Relaxed structures from a DFT study of the bcc W(110) / 7 Cl atoms per nm² / bcc W(110) junction

They can include metastable forms and reference structures, such as a clean host or a free molecule. Learned potentials proposed many of the starting structures, and made any amorphous part.

The stack (Cl4W77), relaxed in r2SCAN under constraints:
81
Lattice="7.7624 0 0 2.5875 7.3185 0 0 0 36" pbc="T T F"
W 3.881 0 6.5
W 1.294 0.915 6.5
W 6.469 1.83 6.5
W 3.881 2.744 6.5
W 1.294 3.659 6.5
W 6.469 4.574 6.5
W 3.881 5.489 6.5
W 9.056 6.404 6.5
W 0 0 8.741
W 5.175 0.915 8.741
W 2.587 1.83 8.741
W 7.762 2.744 8.741
W 5.175 3.659 8.741
W 2.587 4.574 8.741
W 7.762 5.489 8.741
W 5.175 6.404 8.741
W 3.879 0.003 10.985
W 1.29 0.918 10.988
W 6.469 1.828 10.99
W 3.881 2.746 10.99
W 1.297 3.656 10.988
W 6.471 4.571 10.985
W 3.882 5.49 10.988
W 9.055 6.402 10.988
W 0.01 0.001 13.235
W 5.183 0.918 13.224
W 2.588 1.817 13.228
W 7.762 2.757 13.228
W 5.167 3.655 13.224
W 2.578 4.573 13.235
W 7.763 5.498 13.211
W 5.175 6.394 13.211
W 1.321 0.894 15.398
W 6.466 1.837 15.436
W 3.884 2.737 15.436
W 9.029 3.68 15.398
W 6.44 4.606 15.458
W 3.881 5.471 15.474
W 9.056 6.422 15.474
W 6.497 7.286 15.458
W 5.231 0.559 17.848
W 5.119 4.016 17.85
Cl 1.073 0.832 17.856
Cl 3.57 2.237 17.853
Cl 6.78 2.338 17.853
Cl 1.514 3.743 17.856
W 7.655 5.429 17.851
W 2.587 5.947 17.859
W 5.281 6.464 17.851
W 3.882 5.469 20.242
W 9.054 6.425 20.242
W 1.321 0.89 20.31
W 6.466 1.839 20.282
W 3.883 2.738 20.283
W 9.027 3.687 20.31
W 6.44 4.608 20.257
W 6.496 7.287 20.257
W 0.011 0.003 22.478
W 5.183 0.92 22.486
W 2.588 1.821 22.482
W 7.761 2.755 22.482
W 5.166 3.656 22.486
W 2.575 4.573 22.478
W 7.763 5.499 22.497
W 5.174 6.395 22.497
W 3.88 0.001 24.731
W 1.293 0.916 24.731
W 6.468 1.831 24.731
W 3.88 2.746 24.731
W 9.055 3.66 24.731
W 6.468 4.575 24.731
W 3.88 5.49 24.731
W 9.055 6.405 24.731
W 7.762 0.001 26.971
W 5.174 0.916 26.971
W 2.587 1.831 26.971
W 7.762 2.746 26.971
W 5.174 3.66 26.971
W 2.587 4.575 26.971
W 7.762 5.49 26.971
W 5.174 6.405 26.971

One of the parted halves (Cl2W38), relaxed in r2SCAN with the first 16 atoms held:
40
Lattice="7.7624 0 0 2.5875 7.3185 0 0 0 36" pbc="T T F"
W 3.881 0 6.5
W 1.294 0.915 6.5
W 6.469 1.83 6.5
W 3.881 2.744 6.5
W 1.294 3.659 6.5
W 6.469 4.574 6.5
W 3.881 5.489 6.5
W 9.056 6.404 6.5
W 0 0 8.741
W 5.175 0.915 8.741
W 2.587 1.83 8.741
W 7.762 2.744 8.741
W 5.175 3.659 8.741
W 2.587 4.574 8.741
W 7.762 5.489 8.741
W 5.175 6.404 8.741
W 3.889 0.009 10.99
W 1.286 0.917 10.986
W 6.47 1.837 10.984
W 3.888 2.753 10.968
W 9.051 3.656 10.997
W 6.483 4.577 10.992
W 3.882 5.489 10.97
W 9.055 6.406 10.981
W 7.753 0.016 13.216
W 5.176 0.895 13.218
W 2.601 1.824 13.22
W 5.182 3.643 13.22
W 2.563 4.59 13.199
W 5.158 6.383 13.167
W 7.765 2.742 13.273
W 7.754 5.506 13.276
W 1.419 0.883 15.275
W 3.914 5.48 15.29
W 3.849 0.012 15.39
W 3.841 2.852 15.364
W 1.372 3.585 15.39
W 6.379 4.724 15.397
Cl 4.833 1.367 17.122
Cl 7.68 3.94 17.308

One of the parted halves (Cl2W46), relaxed in r2SCAN with the first 16 atoms held:
48
Lattice="7.7624 0 0 2.5875 7.3185 0 0 0 36" pbc="T T F"
W 7.755 0.007 26.785
W 5.167 0.922 26.785
W 2.58 1.837 26.785
W 7.755 2.751 26.785
W 5.167 3.666 26.785
W 2.58 4.581 26.785
W 7.755 5.496 26.785
W 5.167 6.411 26.785
W 3.873 0.007 29.026
W 1.286 0.922 29.026
W 6.461 1.837 29.026
W 3.873 2.751 29.026
W 9.048 3.666 29.026
W 6.461 4.581 29.026
W 3.873 5.496 29.026
W 9.048 6.411 29.026
Cl 2.753 0.476 15.976
Cl 6.166 2.322 16.149
W 2.487 1.957 17.897
W 7.762 2.786 17.898
W 5.092 3.727 17.922
W 5.205 6.308 17.902
W 2.581 4.541 17.995
W 7.744 5.364 18.007
W 1.276 0.93 20.005
W 6.464 7.317 20.004
W 6.481 1.822 20.062
W 3.888 2.734 20.062
W 1.314 3.67 20.115
W 6.463 4.563 20.063
W 3.869 5.518 20.084
W 9.039 6.42 20.06
W 7.756 0.004 22.302
W 5.163 0.922 22.299
W 2.576 1.823 22.296
W 7.745 2.744 22.297
W 5.16 3.661 22.319
W 2.582 4.58 22.318
W 7.759 5.503 22.301
W 5.177 6.413 22.292
W 3.876 0.009 24.537
W 1.288 0.921 24.533
W 6.462 1.833 24.544
W 3.876 2.752 24.542
W 9.05 3.665 24.539
W 6.461 4.581 24.538
W 9.05 6.412 24.539
W 3.875 5.498 24.55

One of the parted halves (Cl3W46), relaxed in r2SCAN with the first 16 atoms held:
49
Lattice="7.7624 0 0 2.5875 7.3185 0 0 0 36" pbc="T T F"
W 7.755 0.007 26.785
W 5.167 0.922 26.785
W 2.58 1.837 26.785
W 7.755 2.751 26.785
W 5.167 3.666 26.785
W 2.58 4.581 26.785
W 7.755 5.496 26.785
W 5.167 6.411 26.785
W 3.873 0.007 29.026
W 1.286 0.922 29.026
W 6.461 1.837 29.026
W 3.873 2.751 29.026
W 9.048 3.666 29.026
W 6.461 4.581 29.026
W 3.873 5.496 29.026
W 9.048 6.411 29.026
Cl 2.575 0.465 15.968
Cl 6.2 2.375 16.142
Cl 9.31 5.873 16.143
W 2.485 1.943 17.901
W 7.77 2.807 17.929
W 5.117 3.732 17.938
W 2.63 4.516 17.937
W 7.738 5.442 17.929
W 5.262 6.305 17.901
W 1.275 0.939 20.001
W 6.472 7.31 20.001
W 6.481 1.827 20.069
W 3.883 2.731 20.069
W 1.308 3.689 20.097
W 6.439 4.559 20.097
W 3.864 5.518 20.069
W 9.028 6.421 20.069
W 7.76 0.006 22.304
W 5.162 0.923 22.304
W 2.577 1.828 22.296
W 7.75 2.742 22.3
W 5.166 3.667 22.311
W 2.581 4.581 22.311
W 7.759 5.506 22.3
W 5.17 6.42 22.296
W 3.875 0.009 24.536
W 1.284 0.92 24.536
W 6.46 1.836 24.54
W 3.871 2.751 24.546
W 9.049 3.668 24.538
W 6.46 4.58 24.538
W 3.876 5.497 24.546
W 9.049 6.411 24.54

One of the parted halves (Cl3W38), relaxed in r2SCAN with the first 16 atoms held:
41
Lattice="7.7624 0 0 2.5875 7.3185 0 0 0 36" pbc="T T F"
W 3.881 0 6.5
W 1.294 0.915 6.5
W 6.469 1.83 6.5
W 3.881 2.744 6.5
W 1.294 3.659 6.5
W 6.469 4.574 6.5
W 3.881 5.489 6.5
W 9.056 6.404 6.5
W 0 0 8.741
W 5.175 0.915 8.741
W 2.587 1.83 8.741
W 7.762 2.744 8.741
W 5.175 3.659 8.741
W 2.587 4.574 8.741
W 7.762 5.489 8.741
W 5.175 6.404 8.741
W 3.89 0 10.986
W 1.284 0.915 10.986
W 6.471 1.833 10.98
W 3.881 2.747 10.977
W 9.046 3.66 10.993
W 6.478 4.574 10.993
W 3.881 5.487 10.977
W 9.054 6.4 10.98
W 7.761 0.023 13.212
W 5.175 0.893 13.211
W 2.615 1.842 13.186
W 5.192 3.643 13.212
W 2.569 4.592 13.213
W 5.147 6.392 13.186
W 7.771 2.728 13.279
W 7.752 5.507 13.278
W 3.833 2.819 15.346
W 3.93 5.415 15.347
W 3.824 0.007 15.359
W 1.349 0.911 15.359
W 1.363 3.524 15.393
W 6.401 4.711 15.392
Cl 4.76 1.347 17.139
Cl 3 6.886 17.137
Cl 7.771 4.135 17.32

One of the parted halves (ClW46), relaxed in r2SCAN with the first 16 atoms held:
47
Lattice="7.7624 0 0 2.5875 7.3185 0 0 0 36" pbc="T T F"
W 7.755 0.007 26.785
W 5.167 0.922 26.785
W 2.58 1.837 26.785
W 7.755 2.751 26.785
W 5.167 3.666 26.785
W 2.58 4.581 26.785
W 7.755 5.496 26.785
W 5.167 6.411 26.785
W 3.873 0.007 29.026
W 1.286 0.922 29.026
W 6.461 1.837 29.026
W 3.873 2.751 29.026
W 9.048 3.666 29.026
W 6.461 4.581 29.026
W 3.873 5.496 29.026
W 9.048 6.411 29.026
Cl 2.581 0.462 15.964
W 2.547 1.949 17.899
W 5.204 6.295 17.899
W 7.761 2.86 17.99
W 5.139 3.707 17.968
W 2.613 4.537 17.968
W 7.752 5.384 17.99
W 3.878 0.008 20.01
W 1.286 0.918 20.01
W 6.467 1.821 20.055
W 3.884 2.733 20.078
W 9.054 3.66 20.08
W 6.46 4.585 20.08
W 3.868 5.512 20.078
W 9.046 6.423 20.055
W 7.757 0.003 22.298
W 5.168 0.924 22.298
W 2.572 1.828 22.294
W 7.747 2.746 22.3
W 5.162 3.662 22.323
W 2.588 4.583 22.323
W 7.766 5.499 22.3
W 5.179 6.417 22.294
W 3.874 0.007 24.534
W 1.287 0.92 24.534
W 6.463 1.832 24.542
W 3.876 2.75 24.545
W 9.049 3.664 24.539
W 6.461 4.582 24.539
W 3.872 5.496 24.545
W 9.048 6.414 24.542

One of the parted halves (Cl2W38), relaxed in r2SCAN with the first 16 atoms held:
40
Lattice="7.7624 0 0 2.5875 7.3185 0 0 0 36" pbc="T T F"
W 3.881 0 6.5
W 1.294 0.915 6.5
W 6.469 1.83 6.5
W 3.881 2.744 6.5
W 1.294 3.659 6.5
W 6.469 4.574 6.5
W 3.881 5.489 6.5
W 9.056 6.404 6.5
W 0 0 8.741
W 5.175 0.915 8.741
W 2.587 1.83 8.741
W 7.762 2.744 8.741
W 5.175 3.659 8.741
W 2.587 4.574 8.741
W 7.762 5.489 8.741
W 5.175 6.404 8.741
W 3.889 0.009 10.99
W 1.286 0.917 10.986
W 6.471 1.837 10.984
W 3.887 2.753 10.968
W 9.051 3.656 10.997
W 6.483 4.577 10.992
W 3.882 5.489 10.97
W 9.055 6.406 10.981
W 7.753 0.016 13.216
W 5.176 0.895 13.218
W 2.6 1.824 13.22
W 5.182 3.643 13.22
W 2.563 4.589 13.199
W 5.158 6.383 13.167
W 7.765 2.742 13.273
W 7.754 5.506 13.276
W 1.418 0.882 15.275
W 3.914 5.479 15.29
W 3.849 0.012 15.389
W 3.841 2.851 15.364
W 1.373 3.585 15.39
W 6.38 4.724 15.397
Cl 4.831 1.365 17.123
Cl 7.681 3.943 17.308

One of the parted halves (Cl2W46), relaxed in r2SCAN with the first 16 atoms held:
48
Lattice="7.7624 0 0 2.5875 7.3185 0 0 0 36" pbc="T T F"
W 7.755 0.007 26.785
W 5.167 0.922 26.785
W 2.58 1.837 26.785
W 7.755 2.751 26.785
W 5.167 3.666 26.785
W 2.58 4.581 26.785
W 7.755 5.496 26.785
W 5.167 6.411 26.785
W 3.873 0.007 29.026
W 1.286 0.922 29.026
W 6.461 1.837 29.026
W 3.873 2.751 29.026
W 9.048 3.666 29.026
W 6.461 4.581 29.026
W 3.873 5.496 29.026
W 9.048 6.411 29.026
Cl 2.755 0.48 15.977
Cl 6.168 2.326 16.148
W 2.488 1.961 17.897
W 7.763 2.79 17.897
W 5.094 3.73 17.922
W 5.206 6.312 17.902
W 2.581 4.545 17.995
W 7.745 5.368 18.007
W 3.877 0.002 20.004
W 1.277 0.934 20.005
W 6.481 1.826 20.062
W 3.889 2.738 20.062
W 1.315 3.674 20.115
W 6.464 4.567 20.062
W 3.869 5.522 20.083
W 9.04 6.424 20.06
W 7.757 0.007 22.302
W 5.164 0.925 22.299
W 2.576 1.826 22.296
W 7.745 2.747 22.297
W 5.161 3.664 22.319
W 2.583 4.583 22.317
W 7.76 5.506 22.301
W 5.177 6.416 22.292
W 3.877 0.01 24.536
W 1.288 0.923 24.533
W 6.462 1.834 24.544
W 3.876 2.753 24.542
W 9.05 3.667 24.539
W 6.462 4.582 24.538
W 9.05 6.413 24.538
W 3.875 5.499 24.55

One of the parted halves (ClW38), relaxed in r2SCAN with the first 16 atoms held:
39
Lattice="7.7624 0 0 2.5875 7.3185 0 0 0 36" pbc="T T F"
W 3.881 0 6.5
W 1.294 0.915 6.5
W 6.469 1.83 6.5
W 3.881 2.744 6.5
W 1.294 3.659 6.5
W 6.469 4.574 6.5
W 3.881 5.489 6.5
W 9.056 6.404 6.5
W 0 0 8.741
W 5.175 0.915 8.741
W 2.587 1.83 8.741
W 7.762 2.744 8.741
W 5.175 3.659 8.741
W 2.587 4.574 8.741
W 7.762 5.489 8.741
W 5.175 6.404 8.741
W 3.887 0.008 10.987
W 1.287 0.908 10.987
W 6.468 1.833 10.985
W 3.885 2.75 10.965
W 9.045 3.654 10.995
W 6.479 4.58 10.995
W 3.876 5.484 10.965
W 9.056 6.402 10.985
W 7.75 0.01 13.221
W 5.185 0.908 13.222
W 2.581 1.834 13.201
W 5.189 3.649 13.203
W 2.572 4.587 13.203
W 5.18 6.401 13.201
W 7.76 2.743 13.27
W 7.764 5.493 13.27
W 3.778 0.042 15.293
W 1.396 0.876 15.292
W 3.854 2.794 15.314
W 3.908 5.443 15.314
W 1.39 3.573 15.394
W 6.371 4.663 15.395
Cl 7.759 4.114 17.322

One of the parted halves (Cl3W46), relaxed in r2SCAN with the first 16 atoms held:
49
Lattice="7.7624 0 0 2.5875 7.3185 0 0 0 36" pbc="T T F"
W 7.755 0.007 26.785
W 5.167 0.922 26.785
W 2.58 1.837 26.785
W 7.755 2.751 26.785
W 5.167 3.666 26.785
W 2.58 4.581 26.785
W 7.755 5.496 26.785
W 5.167 6.411 26.785
W 3.873 0.007 29.026
W 1.286 0.922 29.026
W 6.461 1.837 29.026
W 3.873 2.751 29.026
W 9.048 3.666 29.026
W 6.461 4.581 29.026
W 3.873 5.496 29.026
W 9.048 6.411 29.026
Cl 2.583 0.465 15.968
Cl 6.198 2.373 16.144
Cl 9.313 5.878 16.145
W 2.484 1.944 17.901
W 7.77 2.809 17.928
W 5.117 3.732 17.938
W 2.63 4.517 17.938
W 7.739 5.441 17.928
W 5.263 6.305 17.901
W 1.274 0.939 20
W 6.472 7.309 20.001
W 6.481 1.827 20.069
W 3.883 2.73 20.069
W 1.308 3.689 20.097
W 6.438 4.56 20.097
W 3.864 5.518 20.069
W 9.028 6.422 20.069
W 7.76 0.006 22.304
W 5.162 0.924 22.304
W 2.577 1.828 22.296
W 7.75 2.742 22.3
W 5.166 3.667 22.311
W 2.581 4.581 22.311
W 7.759 5.506 22.3
W 5.17 6.42 22.296
W 3.875 0.009 24.536
W 1.284 0.92 24.536
W 6.46 1.836 24.54
W 3.871 2.751 24.546
W 9.049 3.668 24.538
W 6.46 4.58 24.538
W 3.876 5.497 24.546
W 9.049 6.411 24.54

One of the parted halves (Cl3W38), relaxed in r2SCAN with the first 16 atoms held:
41
Lattice="7.7624 0 0 2.5875 7.3185 0 0 0 36" pbc="T T F"
W 3.881 0 6.5
W 1.294 0.915 6.5
W 6.469 1.83 6.5
W 3.881 2.744 6.5
W 1.294 3.659 6.5
W 6.469 4.574 6.5
W 3.881 5.489 6.5
W 9.056 6.404 6.5
W 0 0 8.741
W 5.175 0.915 8.741
W 2.587 1.83 8.741
W 7.762 2.744 8.741
W 5.175 3.659 8.741
W 2.587 4.574 8.741
W 7.762 5.489 8.741
W 5.175 6.404 8.741
W 3.89 0 10.986
W 1.284 0.915 10.986
W 6.47 1.833 10.98
W 3.881 2.747 10.977
W 9.046 3.66 10.993
W 6.478 4.574 10.993
W 3.881 5.487 10.977
W 9.054 6.4 10.98
W 7.761 0.023 13.212
W 5.175 0.893 13.212
W 2.615 1.843 13.186
W 5.192 3.643 13.213
W 2.569 4.592 13.213
W 5.147 6.392 13.186
W 7.772 2.728 13.278
W 7.752 5.507 13.278
W 3.832 2.82 15.346
W 3.929 5.415 15.346
W 3.824 0.007 15.359
W 1.35 0.91 15.359
W 1.361 3.524 15.393
W 6.399 4.711 15.392
Cl 4.761 1.349 17.137
Cl 3 6.887 17.137
Cl 7.759 4.114 17.321

One of the parted halves (ClW46), relaxed in r2SCAN with the first 16 atoms held:
47
Lattice="7.7624 0 0 2.5875 7.3185 0 0 0 36" pbc="T T F"
W 7.755 0.007 26.785
W 5.167 0.922 26.785
W 2.58 1.837 26.785
W 7.755 2.751 26.785
W 5.167 3.666 26.785
W 2.58 4.581 26.785
W 7.755 5.496 26.785
W 5.167 6.411 26.785
W 3.873 0.007 29.026
W 1.286 0.922 29.026
W 6.461 1.837 29.026
W 3.873 2.751 29.026
W 9.048 3.666 29.026
W 6.461 4.581 29.026
W 3.873 5.496 29.026
W 9.048 6.411 29.026
Cl 2.543 0.459 15.963
W 2.545 1.945 17.9
W 5.204 6.294 17.898
W 7.759 2.858 17.99
W 5.138 3.705 17.967
W 2.612 4.534 17.967
W 7.751 5.383 17.99
W 3.877 0.008 20.009
W 1.285 0.917 20.01
W 6.466 1.82 20.055
W 3.883 2.732 20.078
W 9.053 3.659 20.08
W 6.459 4.584 20.08
W 3.867 5.511 20.077
W 9.046 6.422 20.055
W 7.757 0.002 22.298
W 5.167 0.923 22.298
W 2.571 1.827 22.294
W 7.746 2.746 22.299
W 5.162 3.661 22.323
W 2.587 4.582 22.323
W 7.765 5.498 22.299
W 5.178 6.417 22.294
W 3.874 0.007 24.534
W 1.286 0.92 24.534
W 6.462 1.832 24.542
W 3.876 2.75 24.545
W 9.049 3.664 24.539
W 6.461 4.581 24.539
W 3.872 5.496 24.545
W 9.048 6.414 24.542
